Relaxed structures: P-43m Cu3VS4(110) on R-3c LaAlO3(10-14)

1 cell of Cu3VS4(110) on 1 of LaAlO3(10-14), with [001] along [1-210]; the film is strained by +0.1% and +0.0% in the plane and +0.0% along its normal. The learned potential PET-MAD placed the film on the substrate, for up to three pairs of terminations. DFT then relaxed up to 6 Å on each side of the interface, with the rest of the substrate held and the rest of the film rigid, and the same atoms of each slab alone.

The interface (14 Al, 18 Cu, 14 La, 42 O, 24 S and 6 V atoms), relaxed in r2SCAN+rVV10:
118
Lattice="5.3496 0 0 0 7.5583 0 0 0 56" pbc="T T F"
O 1.676 3.75 7.212
O 3.669 7.53 7.215
O 0.037 1.844 8.186
La 2.666 1.843 8.162
La 2.683 5.625 8.162
O 5.315 5.625 8.184
Al 0.211 3.741 8.303
Al 5.137 7.52 8.304
O 3.907 3.704 9.313
O 1.441 7.483 9.318
O 4.159 0.001 9.814
O 1.188 3.781 9.812
La 0.007 1.851 10.917
O 2.598 1.855 10.89
Al 2.676 3.744 10.895
O 2.753 5.633 10.891
La 5.341 5.63 10.917
Al 2.672 7.523 10.896
O 4.128 3.674 12.109
O 1.222 7.453 12.111
O 3.88 0.045 12.377
O 1.469 3.824 12.378
O 0.15 1.861 13.571
La 2.675 1.861 13.571
Al 0 3.75 13.571
La 2.675 5.64 13.571
O 5.199 5.64 13.571
Al 0 7.53 13.571
O 3.937 3.647 14.831
O 1.413 7.427 14.831
O 4.087 0.081 14.981
O 1.262 3.861 14.981
La 0 1.868 16.241
O 2.524 1.868 16.241
Al 2.675 3.758 16.241
La 0 5.647 16.241
O 2.825 5.647 16.241
Al 2.675 7.537 16.241
O 4.087 3.655 17.501
O 1.262 7.434 17.501
O 3.937 0.089 17.651
O 1.413 3.868 17.651
O 0.15 1.875 18.911
La 2.675 1.875 18.911
Al 0 3.765 18.911
La 2.675 5.654 18.911
O 5.199 5.654 18.911
Al 0 7.544 18.911
O 3.874 3.696 20.101
O 1.462 7.455 20.122
O 4.129 0.058 20.401
O 1.218 3.852 20.385
Al 2.658 0.004 21.609
La 0.007 1.89 21.569
O 2.571 1.881 21.582
Al 2.685 3.757 21.596
O 2.763 5.664 21.638
La 5.34 5.653 21.559
O 4.193 3.699 22.651
O 1.181 7.512 22.714
O 3.818 0.096 23.237
O 1.48 3.799 23.178
Al 0.112 0.008 24.137
Al 5.182 3.755 24.177
O 5.218 5.679 24.154
O 0.057 1.876 24.257
La 2.671 5.641 24.31
La 2.609 1.921 24.446
O 3.703 3.748 25.197
O 1.389 7.427 25.447
S 1.194 4.09 26.511
Cu 0.412 6.275 26.657
S 4.051 6.101 28.076
S 3.948 2.458 28.244
V 5.214 4.2 28.214
Cu 2.579 4.257 28.294
S 1.124 4.262 30.037
Cu 5.221 6.165 30.046
Cu 5.201 2.362 30.113
S 1.149 0.483 30.175
Cu 2.542 0.442 31.975
V 5.217 0.454 31.973
S 3.932 2.248 31.994
S 3.949 6.208 31.951
S 1.142 0.444 33.773
Cu 5.216 2.334 33.86
S 1.143 4.222 33.947
Cu 5.218 6.11 33.858
S 3.938 2.425 35.749
Cu 2.542 4.226 35.749
V 5.218 4.222 35.749
S 3.946 6.024 35.747
Cu 5.218 2.331 37.636
S 1.142 4.223 37.551
Cu 5.216 6.113 37.639
S 1.143 0.443 37.725
Cu 2.542 0.447 39.528
V 5.218 0.443 39.528
S 3.946 2.244 39.526
S 3.938 6.204 39.528
S 1.142 0.444 41.33
Cu 5.216 2.334 41.417
Cu 5.218 6.11 41.415
S 1.143 4.222 41.504
S 3.938 2.425 43.307
Cu 2.542 4.226 43.307
V 5.218 4.222 43.306
S 3.946 6.024 43.304
S 1.14 4.221 45.105
Cu 5.242 2.308 45.18
Cu 5.168 6.094 45.224
S 1.134 0.404 45.308
S 3.907 2.299 47.023
V 5.212 0.423 47.114
Cu 2.54 0.464 47.107
S 3.967 6.234 47.152
Cu 0.085 2.421 48.566
S 1.151 0.562 48.919

The strained slab of P-43m Cu3VS4(110) alone (18 Cu, 24 S and 6 V atoms), relaxed in r2SCAN+rVV10:
48
Lattice="5.3496 0 0 0 7.5583 0 0 0 35.84" pbc="T T F"
S 1.095 4.276 6.656
Cu 5.302 6.095 6.926
S 3.9 2.404 8.413
Cu 2.479 4.184 8.463
V 5.155 4.157 8.461
S 3.857 6.022 8.547
Cu 5.108 2.261 10.33
S 1.078 4.13 10.27
Cu 5.179 6.021 10.4
S 1.068 0.381 10.454
S 3.869 2.182 12.249
Cu 2.469 0.383 12.252
V 5.144 0.385 12.253
S 3.871 6.138 12.259
S 1.07 0.382 14.053
Cu 5.144 2.273 14.14
Cu 5.146 6.048 14.138
S 1.071 4.16 14.227
S 3.866 2.363 16.03
Cu 2.47 4.164 16.03
V 5.146 4.161 16.029
S 3.873 5.962 16.028
S 1.07 4.161 17.831
Cu 5.146 2.269 17.916
Cu 5.144 6.052 17.919
S 1.071 0.381 18.006
Cu 2.47 0.385 19.808
V 5.146 0.382 19.808
S 3.873 2.183 19.806
S 3.866 6.142 19.808
S 1.07 0.382 21.61
Cu 5.144 2.273 21.697
Cu 5.146 6.048 21.695
S 1.071 4.16 21.784
S 3.866 2.363 23.587
Cu 2.47 4.164 23.587
V 5.146 4.161 23.587
S 3.873 5.962 23.585
S 1.067 4.16 25.385
Cu 5.17 2.247 25.461
Cu 5.096 6.033 25.505
S 1.062 0.343 25.589
S 3.834 2.237 27.304
Cu 2.468 0.402 27.387
V 5.14 0.361 27.394
S 3.895 6.173 27.433
Cu 0.012 2.359 28.846
S 1.079 0.501 29.2

The interface (14 Al, 18 Cu, 14 La, 42 O, 24 S and 6 V atoms), relaxed in r2SCAN+rVV10:
118
Lattice="5.3496 0 0 0 7.5583 0 0 0 56" pbc="T T F"
O 3.652 3.746 7.204
O 1.693 7.523 7.202
O 0.055 1.879 8.165
La 2.665 1.887 8.168
La 2.684 5.663 8.168
O 5.296 5.656 8.167
Al 5.129 3.759 8.289
Al 0.22 7.539 8.288
O 3.93 0.034 9.346
O 1.417 3.813 9.351
O 4.14 3.696 9.778
O 1.208 7.476 9.777
La 0.002 1.863 10.917
O 2.571 1.865 10.895
Al 2.689 3.753 10.901
O 2.78 5.645 10.893
La 5.347 5.641 10.918
Al 2.66 7.532 10.9
O 4.055 0.058 12.19
O 1.296 3.838 12.192
O 3.959 3.661 12.3
O 1.392 7.439 12.302
O 0.15 1.861 13.575
La 2.675 1.861 13.575
Al 0 3.75 13.575
La 2.675 5.64 13.575
O 5.199 5.64 13.575
Al 0 7.53 13.575
O 3.937 3.647 14.835
O 1.413 7.427 14.835
O 4.087 0.081 14.985
O 1.262 3.861 14.985
La 0 1.868 16.245
O 2.524 1.868 16.245
Al 2.675 3.758 16.245
La 0 5.647 16.245
O 2.825 5.647 16.245
Al 2.675 7.537 16.245
O 4.087 3.655 17.505
O 1.262 7.434 17.505
O 3.937 0.089 17.655
O 1.413 3.868 17.655
O 0.15 1.875 18.915
La 2.675 1.875 18.915
Al 0 3.765 18.915
La 2.675 5.654 18.915
O 5.199 5.654 18.915
Al 0 7.544 18.915
O 3.954 0.072 20.187
O 1.381 3.874 20.209
O 4.051 3.681 20.322
O 1.292 7.444 20.312
O 2.546 1.87 21.584
La 5.349 1.87 21.577
Al 2.642 3.75 21.611
O 2.788 5.648 21.641
La 5.343 5.667 21.567
Al 2.702 7.555 21.6
O 4.171 0.077 22.698
O 1.208 3.815 22.76
O 3.848 3.641 23.199
O 1.457 7.495 23.156
Al 0.119 3.746 24.155
O 5.199 5.628 24.17
Al 5.176 7.557 24.203
O 0.069 1.877 24.276
La 2.672 5.666 24.312
La 2.612 1.828 24.435
O 3.691 0.009 25.22
O 1.399 3.89 25.464
S 1.188 7.22 26.513
Cu 0.417 5.031 26.675
S 4.047 5.208 28.084
V 5.208 7.11 28.219
S 3.942 1.293 28.253
Cu 2.574 7.052 28.298
S 1.12 7.047 30.041
Cu 5.197 1.388 30.12
Cu 5.218 5.144 30.052
S 1.145 3.267 30.182
S 3.929 1.502 32.001
Cu 2.539 3.308 31.983
V 5.214 3.296 31.981
S 3.946 5.1 31.959
S 1.139 3.306 33.78
Cu 5.213 1.416 33.867
Cu 5.215 5.198 33.865
S 1.14 7.086 33.954
S 3.935 1.325 35.757
S 3.942 5.285 35.755
Cu 2.538 7.082 35.757
V 5.214 7.086 35.756
Cu 5.215 1.419 37.644
Cu 5.213 5.195 37.646
S 1.139 7.085 37.559
S 1.14 3.307 37.733
S 3.942 1.506 39.533
Cu 2.538 3.303 39.535
V 5.214 3.307 39.535
S 3.935 5.105 39.535
S 1.139 3.306 41.337
Cu 5.213 1.416 41.425
Cu 5.215 5.198 41.422
S 1.14 7.086 41.512
S 3.935 1.325 43.314
S 3.942 5.285 43.312
Cu 2.538 7.082 43.314
V 5.214 7.086 43.314
S 1.136 7.087 45.112
Cu 5.239 1.442 45.188
Cu 5.165 5.214 45.232
S 1.131 3.345 45.316
S 3.903 1.451 47.031
Cu 2.536 3.286 47.115
V 5.209 3.327 47.121
S 3.963 5.074 47.16
Cu 0.081 1.329 48.573
S 1.148 3.188 48.927

The interface (14 Al, 18 Cu, 14 La, 42 O, 24 S and 6 V atoms), relaxed in r2SCAN+rVV10:
118
Lattice="5.3496 0 0 0 7.5583 0 0 0 56" pbc="T T F"
O 4.331 3.742 7.089
O 4.316 7.544 7.133
O 2.484 1.871 7.997
La 5.292 1.87 8.09
O 2.603 5.635 8.056
La 5.268 5.641 8.054
Al 2.841 3.738 8.179
Al 2.821 7.549 8.201
O 1.249 7.492 9.278
O 1.307 3.794 9.354
O 3.935 3.668 9.605
O 3.873 0.053 9.672
O 0.126 1.863 10.814
La 2.646 1.879 10.84
Al 5.344 3.751 10.795
La 2.647 5.626 10.793
O 5.26 5.645 10.776
Al 0.007 7.535 10.794
O 1.434 7.44 12.036
O 4.011 3.67 12.149
O 1.331 3.849 12.139
O 4.123 0.06 12.257
La 0 1.868 13.47
O 2.524 1.868 13.47
Al 2.675 3.758 13.47
La 0 5.647 13.47
O 2.825 5.647 13.47
Al 2.675 7.537 13.47
O 4.087 3.655 14.73
O 1.262 7.434 14.73
O 3.937 0.089 14.88
O 1.413 3.868 14.88
O 0.15 1.875 16.14
La 2.675 1.875 16.14
Al 0 3.765 16.14
La 2.675 5.654 16.14
O 5.199 5.654 16.14
Al 0 7.544 16.14
O 3.937 3.662 17.399
O 1.413 7.441 17.399
O 4.087 0.096 17.55
O 1.262 3.875 17.55
La 0 1.882 18.809
O 2.524 1.882 18.809
Al 2.675 3.772 18.809
La 0 5.662 18.809
O 2.825 5.662 18.809
Al 2.675 7.551 18.809
O 4.131 3.64 20.017
O 4.01 0.134 20.146
O 1.338 7.482 20.173
O 1.449 3.855 20.283
La 2.676 1.885 21.401
O 5.206 5.667 21.376
Al 5.326 3.823 21.503
La 2.635 5.681 21.523
Al 5.33 7.518 21.507
O 0.149 1.899 21.565
O 3.797 3.738 22.579
O 3.95 0.045 22.718
O 1.218 7.372 23.022
O 1.12 3.993 23.103
Al 2.767 0.013 24.036
O 2.445 1.888 23.969
La 5.313 1.919 24.08
Al 2.734 3.789 24.075
O 2.752 5.694 24.253
La 5.194 5.642 24.603
O 4.236 3.677 25.118
O 3.995 0.242 25.372
S 1.625 3.26 26.507
Cu 3.246 1.593 26.555
S 4.184 5.424 28.078
V 2.984 3.608 28.231
Cu 0.298 3.706 28.309
S 4.319 1.868 28.446
Cu 3.038 5.616 30.038
S 1.732 3.746 30.057
Cu 2.942 1.841 30.236
S 1.714 7.473 30.219
S 4.255 5.64 31.993
Cu 0.312 7.43 32.016
V 2.987 7.438 32.022
S 4.271 1.681 32.058
S 1.706 7.429 33.819
Cu 2.979 1.762 33.904
Cu 2.982 5.538 33.906
S 1.705 3.651 33.993
S 4.252 1.849 35.794
Cu 0.306 3.647 35.796
V 2.98 3.65 35.795
S 4.26 5.448 35.796
S 1.706 3.649 37.598
Cu 2.982 1.759 37.685
Cu 2.979 5.541 37.683
S 1.705 7.43 37.772
S 4.26 1.669 39.575
S 4.252 5.628 39.572
Cu 0.306 7.426 39.575
V 2.98 7.429 39.574
S 1.706 7.429 41.376
Cu 2.979 1.762 41.461
Cu 2.982 5.538 41.464
S 1.705 3.651 41.551
S 4.252 1.849 43.351
Cu 0.306 3.647 43.353
V 2.98 3.65 43.353
S 4.26 5.448 43.353
S 1.709 3.651 45.151
Cu 2.956 5.564 45.227
Cu 3.029 1.778 45.271
S 1.714 7.468 45.355
S 4.291 5.574 47.07
S 4.231 1.638 47.199
Cu 0.308 7.409 47.154
V 2.985 7.45 47.16
Cu 2.764 5.452 48.612
S 1.697 7.31 48.966
